Relaxed structures: V(110) on SrO(110) (rock salt structure)

The metal film is strained to fit the substrate, and the learned potential PET-MAD placed it. DFT then relaxed the substrate's upper half and the film's two nearest planes, with the rest of the film rigid.

The interface (10 O, 10 Sr and 24 V atoms), relaxed in r2SCAN+rVV10:
44
Lattice="0 5.1403 0 -7.2695 0 0 0 0 26.9548" pbc="T T F"
Sr -3.636 5.14 5.5
Sr -0.001 5.14 5.5
O -3.635 2.57 5.587
O 0 2.57 5.587
O -5.453 0 7.137
O -1.819 0 7.137
Sr -5.453 2.57 7.178
Sr -1.818 2.57 7.178
Sr -3.635 0 9.046
Sr 0 0 9.046
O -3.635 2.57 9.046
O 0 2.57 9.046
O -1.797 0.001 10.768
Sr -1.884 2.564 10.792
O -5.475 5.137 10.81
Sr -5.405 2.571 10.922
Sr -3.613 5.073 12.534
Sr -0.025 0.053 12.586
O -3.567 2.493 12.609
O -6.655 2.998 13.662
V -3.344 2.439 14.546
V -5.833 1.66 15.036
V -0.932 3.17 14.984
V -5.821 4.24 15.133
V -1.068 0.66 15.331
V -3.465 4.966 15.332
V -7.066 2.434 17.149
V -4.63 3.279 17.12
V -4.662 0.723 17.19
V -2.233 1.582 17.165
V -2.188 4.123 17.191
V -7.05 5.004 17.193
V -1.012 0.717 19.265
V -5.858 1.573 19.265
V -3.435 2.43 19.265
V -1.012 3.287 19.265
V -5.858 4.144 19.265
V -3.435 5 19.265
V -4.647 0.717 21.37
V -2.224 1.573 21.37
V -7.07 2.43 21.37
V -4.647 3.287 21.37
V -2.224 4.144 21.37
V -7.07 5 21.37

The substrate's slab alone (10 O and 10 Sr atoms), relaxed in r2SCAN+rVV10:
20
Lattice="0 5.1403 0 -7.2695 0 0 0 0 26.9548" pbc="T T F"
Sr -3.636 5.14 5.5
Sr -0.001 5.14 5.5
O -3.635 2.57 5.587
O 0 2.57 5.587
O -5.453 0 7.137
O -1.819 0 7.137
Sr -5.453 2.57 7.178
Sr -1.818 2.57 7.178
Sr -3.635 0 9.046
Sr 0 0 9.046
O -3.635 2.57 9.046
O 0 2.57 9.046
Sr -5.455 2.577 10.918
Sr -1.821 2.578 10.911
O -5.459 0.004 10.96
O -1.817 0.009 10.96
O -7.258 2.521 12.498
O -3.627 2.605 12.495
Sr -7.267 0.031 12.598
Sr -3.636 5.14 12.596

The substrate's slab alone (10 O and 10 Sr atoms), relaxed in r2SCAN+rVV10:
20
Lattice="0 5.1403 0 -7.2695 0 0 0 0 26.9548" pbc="T T F"
Sr -3.636 5.14 5.5
Sr -0.001 5.14 5.5
O -3.635 2.57 5.587
O 0 2.57 5.587
O -5.453 0 7.137
O -1.819 0 7.137
Sr -5.453 2.57 7.178
Sr -1.818 2.57 7.178
Sr -3.635 0 9.046
Sr 0 0 9.046
O -3.635 2.57 9.046
O 0 2.57 9.046
Sr -5.452 2.571 10.914
Sr -1.818 2.571 10.914
O -5.453 0.001 10.954
O -1.818 0.001 10.954
O -3.635 2.572 12.504
O 0 2.572 12.504
Sr -3.636 0.003 12.591
Sr -0.001 0.003 12.591

The strained film alone (24 V atoms), relaxed in r2SCAN+rVV10:
24
Lattice="0 5.1403 0 -7.2695 0 0 0 0 26.9548" pbc="T T F"
V -1.667 0.547 14.964
V -6.514 1.404 14.964
V -4.091 2.261 14.964
V -1.667 3.117 14.964
V -6.514 3.974 14.964
V -4.091 4.831 14.964
V -5.303 0.547 16.953
V -2.88 1.404 16.953
V -0.457 2.261 16.953
V -5.303 3.118 16.953
V -2.88 3.974 16.953
V -0.457 4.831 16.953
V -1.668 0.548 19.032
V -6.515 1.405 19.032
V -4.092 2.262 19.032
V -1.668 3.118 19.032
V -6.515 3.975 19.032
V -4.092 4.832 19.032
V -5.303 0.548 21.136
V -2.88 1.405 21.136
V -0.457 2.262 21.136
V -5.303 3.118 21.136
V -2.88 3.975 21.136
V -0.457 4.832 21.136
